Relaxed structures: Cmcm ZrSi2(021) on P63/mmc PtSn(10-10)

3 cells of ZrSi2(021) on 4 of PtSn(10-10), with [3-12] along [2-42-3]; the film is strained by −0.1% and −1.0% in the plane and +0.5% along its normal. The learned potential PET-MAD placed the film on the substrate, for up to three pairs of terminations. DFT then relaxed up to 6 Å on each side of the interface, with the rest of the substrate held and the rest of the film rigid, and the same atoms of each slab alone.

The interface (32 Pt, 48 Si, 32 Sn and 24 Zr atoms), relaxed in r2SCAN+rVV10:
136
Lattice="8.2561 5.4663 0 -8.2561 5.4663 0 0 0 40.32" pbc="T T F"
Sn -0.001 1.37 6.972
Sn -4.129 6.836 6.972
Sn -0.001 6.836 6.972
Sn 4.127 6.836 6.972
Pt -2.067 2.757 8.028
Pt 2.061 2.757 8.028
Pt -6.196 5.452 8.032
Pt -2.068 5.452 8.032
Pt 2.06 5.452 8.032
Pt 6.188 5.452 8.032
Pt -2.067 8.223 8.028
Pt 2.06 8.223 8.028
Sn -4.129 4.101 9.165
Sn -0.001 4.101 9.165
Sn 4.127 4.101 9.165
Sn -0.001 9.567 9.165
Sn -2.062 1.369 10.364
Sn 2.066 1.369 10.364
Sn -2.062 6.836 10.364
Sn 2.066 6.836 10.364
Pt -4.129 2.734 11.545
Pt -0.001 2.734 11.545
Pt 4.127 2.734 11.545
Pt -4.13 5.465 11.543
Pt -0.002 5.465 11.543
Pt 4.126 5.465 11.543
Pt 8.254 5.466 11.543
Pt -0.001 8.2 11.545
Sn -6.192 4.1 12.718
Sn -2.064 4.1 12.718
Sn 2.064 4.1 12.718
Sn 6.192 4.1 12.718
Sn 0 1.367 13.91
Sn -4.128 6.833 13.91
Sn 0 6.833 13.91
Sn 4.128 6.833 13.91
Pt -2.046 2.74 15.104
Pt 2.053 2.745 15.084
Pt -6.179 5.491 15.067
Pt -2.017 5.46 15.119
Pt 6.147 5.475 15.137
Pt -2.097 8.182 15.08
Pt 2.1 8.18 15.06
Pt 2.053 5.456 15.174
Sn 0.016 9.521 16.063
Sn -4.128 4.159 16.194
Sn 4.118 4.07 16.323
Sn -0.01 4.077 16.467
Sn 2.126 1.522 17.483
Sn 2.074 6.726 17.545
Sn -2.06 6.82 17.506
Sn 6.139 6.854 17.518
Pt -8.18 5.492 18.26
Pt 0.013 8.21 18.38
Pt 4.077 8.218 18.457
Pt -4.131 5.551 18.605
Pt 4.202 2.879 18.773
Pt -0.059 2.599 18.932
Pt -0.036 5.598 19
Sn 6.41 4.264 19.585
Sn 1.956 9.612 19.568
Sn -2.142 4.072 19.68
Sn 1.924 4.054 19.74
Pt 4.128 5.753 19.741
Si 3.983 7.761 20.982
Si 4.125 3.807 21.137
Si -4.27 5.715 21.059
Si -0.579 2.119 21.389
Si -0.563 5.822 21.444
Si -0.476 9.409 21.792
Zr 2.157 2.134 22.209
Zr 2.157 5.792 22.21
Zr 5.741 5.758 22.447
Zr 2.188 9.408 22.402
Zr -2.558 3.954 22.516
Zr -2.541 7.575 22.455
Si 0.195 3.959 22.994
Si 0.213 0.381 23.079
Si 0.224 7.526 23.103
Si -4.516 5.805 23.447
Si 3.785 7.544 23.409
Si 3.675 3.965 23.474
Si -2.353 2.106 24.444
Si 5.886 3.95 24.419
Si -2.387 5.781 24.459
Si 1.067 2.141 24.781
Si 1.075 5.754 24.788
Si 1.049 9.413 24.861
Zr -4.472 3.942 25.467
Zr 3.794 5.771 25.483
Zr -4.473 7.599 25.473
Zr -0.859 3.948 25.742
Zr 7.395 5.776 25.766
Zr -0.874 7.585 25.761
Si 1.861 3.946 26.438
Si -6.395 5.768 26.438
Si 1.861 7.59 26.438
Si -2.952 2.127 26.779
Si 5.304 3.949 26.779
Si -2.952 5.771 26.779
Si -0.762 2.125 27.746
Si -0.762 5.769 27.746
Si -0.762 9.413 27.746
Si 2.68 2.126 28.084
Si -5.576 3.948 28.084
Si 2.68 5.77 28.084
Zr -2.855 3.946 28.758
Zr 5.401 5.769 28.758
Zr -2.855 7.591 28.758
Zr 0.762 3.947 29.022
Zr -7.494 5.769 29.022
Zr 0.762 7.591 29.022
Si 3.47 3.946 29.693
Si -4.786 5.768 29.693
Si 3.47 7.59 29.693
Si -1.375 2.125 30.111
Si -1.375 5.769 30.111
Si -1.375 9.413 30.111
Si 0.818 2.126 31.047
Si 0.818 5.77 31.047
Si 0.818 9.414 31.047
Si -3.901 3.947 31.422
Si 4.356 5.769 31.422
Si -3.901 7.591 31.422
Zr -1.159 3.944 32.135
Zr 7.097 5.766 32.135
Zr -1.159 7.588 32.135
Zr 2.405 3.947 32.295
Zr -5.851 5.769 32.295
Zr 2.405 7.592 32.295
Si 5.037 3.945 32.91
Si -3.219 5.767 32.91
Si 5.037 7.59 32.91
Si 0.626 2.126 33.374
Si 0.626 5.77 33.374
Si 0.627 9.414 33.374

The strained slab of Cmcm ZrSi2(021) alone (48 Si and 24 Zr atoms), relaxed in r2SCAN+rVV10:
72
Lattice="8.2561 5.4663 0 -8.2561 5.4663 0 0 0 25.6" pbc="T T F"
Si 3.968 3.95 6.687
Si -4.288 5.772 6.687
Si 3.968 7.595 6.687
Si -0.468 2.128 7.114
Si -0.468 5.772 7.114
Si -0.468 9.416 7.114
Zr 2.173 2.128 7.779
Zr 2.173 5.772 7.779
Zr 2.173 9.416 7.779
Zr -2.554 3.95 7.944
Zr 5.702 5.772 7.944
Zr -2.554 7.594 7.944
Si 0.21 0.306 8.636
Si 0.209 3.95 8.636
Si 0.209 7.594 8.636
Si 3.782 3.95 9.008
Si -4.474 5.772 9.009
Si 3.782 7.595 9.008
Si -2.302 2.128 9.948
Si 5.954 3.95 9.948
Si -2.302 5.772 9.948
Si 1.082 2.128 10.349
Si 1.082 5.772 10.349
Si 1.082 9.416 10.349
Zr -4.449 3.95 11.015
Zr 3.807 5.772 11.015
Zr -4.449 7.595 11.015
Zr -0.845 3.95 11.316
Zr 7.411 5.772 11.316
Zr -0.845 7.594 11.316
Si 1.881 3.949 11.978
Si -6.375 5.771 11.978
Si 1.881 7.593 11.978
Si -2.933 2.13 12.319
Si 5.323 3.952 12.319
Si -2.933 5.774 12.319
Si -0.742 2.128 13.286
Si -0.742 5.772 13.286
Si -0.742 9.416 13.286
Si 2.699 2.129 13.624
Si -5.557 3.951 13.624
Si 2.699 5.773 13.624
Zr -2.836 3.95 14.298
Zr 5.42 5.772 14.298
Zr -2.836 7.594 14.298
Zr 0.782 3.95 14.562
Zr -7.474 5.772 14.562
Zr 0.782 7.594 14.562
Si 3.489 3.949 15.233
Si -4.767 5.771 15.233
Si 3.489 7.594 15.233
Si -1.355 2.128 15.651
Si -1.355 5.772 15.651
Si -1.355 9.416 15.651
Si 0.838 2.129 16.588
Si 0.838 5.773 16.588
Si 0.838 9.417 16.588
Si -3.881 3.95 16.962
Si 4.375 5.772 16.962
Si -3.881 7.594 16.962
Zr -1.14 3.947 17.674
Zr 7.116 5.769 17.674
Zr -1.14 7.591 17.674
Zr 2.424 3.951 17.835
Zr -5.832 5.773 17.835
Zr 2.424 7.595 17.835
Si -3.199 2.126 18.45
Si 5.057 3.948 18.45
Si -3.199 5.771 18.45
Si 0.646 2.129 18.914
Si 0.646 5.773 18.914
Si 0.646 9.417 18.914
